Relaxed surfaces of B2O3 (P3121)

Miller indices refer to the conventional cell with roughly a = 4.3 Å, c = 8.2 Å. A slab's termination, or an adsorbate's site, needn't be the most stable one. Unless it was free, the lattice is the bulk crystal's, which may come from another functional.

A (10-11) slab (24 B and 36 O atoms), relaxed in r2SCAN+rVV10:
60
Lattice="4.3239 0 0 2.162 9.0355 0 0 0 25.8524" pbc="T T F"
O 4.672 2.442 6.569
O 4.747 4.793 6.902
B 4.099 3.579 7.04
O 1.794 0.683 7.068
O 5.806 8.377 7.431
B 0.916 1.612 7.503
B 4.442 8.536 7.489
O 3.643 7.466 7.837
O 2.998 3.506 7.874
B 2.27 7.352 7.851
B 4.999 5.391 8.11
O 1.77 6.175 8.31
O 0.626 1.844 8.836
B 3.282 4.046 9.099
O 4.319 4.947 9.23
O 2.275 0.621 9.996
B 1.212 1.479 10.014
O 2.562 3.647 10.18
O 6.114 8.203 10.616
B 5.097 9.019 11.012
O 3.642 6.885 11.059
B 2.28 7.03 11.108
O 0.625 1.903 11.184
B 4.436 5.822 11.399
B 2.87 3.881 11.5
O 1.479 5.973 11.46
O 3.934 4.641 11.887
O 2.647 0.27 12.326
B 1.144 2.32 12.379
O 2.198 3.197 12.476
O 2.198 8.057 13.377
O 0.485 1.949 13.526
B 5.468 8.934 13.474
O 3.934 6.613 13.966
O 1.479 5.281 14.392
B 2.87 7.373 14.352
B 4.436 5.433 14.453
O 2.787 0.316 14.669
B 2.28 4.224 14.745
B 0.773 2.235 14.84
O 3.642 4.369 14.793
O 1.79 3.051 15.237
O 2.562 7.607 15.672
B 3.374 0.74 15.838
O 4.437 1.598 15.857
O 4.319 6.307 16.622
B 3.282 7.208 16.753
O 2.788 0.374 17.017
O 1.77 5.079 17.543
B 4.999 5.863 17.743
O 3.643 3.788 18.015
B 2.27 3.902 18.002
O 2.998 7.748 17.978
B 3.078 0.607 18.349
B 4.442 2.718 18.363
O 1.482 2.877 18.422
O 3.956 1.536 18.784
B 4.099 7.675 18.813
O 4.747 6.461 18.951
O 4.672 8.812 19.284

A (10-10) slab (18 B and 27 O atoms), relaxed in r2SCAN+rVV10 with the first 19 atoms held:
45
Lattice="4.3239 0 0 0 8.223 0 0 0 24.7288" pbc="T T F"
O 1.835 2.741 10.335
O 0.107 7.169 10.345
B 0.799 3.63 10.366
B 3.361 6.371 10.65
B 2.326 1.852 11.247
O 3.689 1.687 11.259
O 0.528 4.428 11.445
O 2.69 6.536 11.836
B 0.164 0.889 12.034
O 1.527 1.054 12.022
B 1.199 4.593 12.631
O 3.997 0 12.946
O 2.269 3.795 12.936
B 2.961 7.334 12.915
O 0.654 5.482 13.513
O 3.997 2.741 14.079
B 2.961 3.63 14.11
O 2.269 7.169 14.09
B 1.199 6.371 14.394
O 0.727 1.002 6.58
O 2.88 0.147 6.792
B 3.768 1.137 7.022
B 1.643 0.364 7.328
O 2.956 4.51 7.629
O 3.347 2.195 7.749
O 0.014 6.394 8.095
B 3.597 3.441 8.188
B 3.329 5.547 8.448
O 1.398 8.205 8.641
B 0.522 7.25 9.034
O 0.111 3.781 9.213
O 2.691 5.69 9.668
O 1.598 1.813 15.085
B 0.456 2.573 15.186
O 2.74 4.408 15.21
O 0.612 6.602 15.625
B 2.167 1.26 16.195
O 0.351 3.454 16.243
B 3.669 4.356 16.226
O 3.541 1.214 16.281
B 4.197 6.463 16.785
B 0.078 0.476 17.066
O 1.391 0.829 17.221
O 3.62 5.308 17.185
O 3.98 7.532 17.595
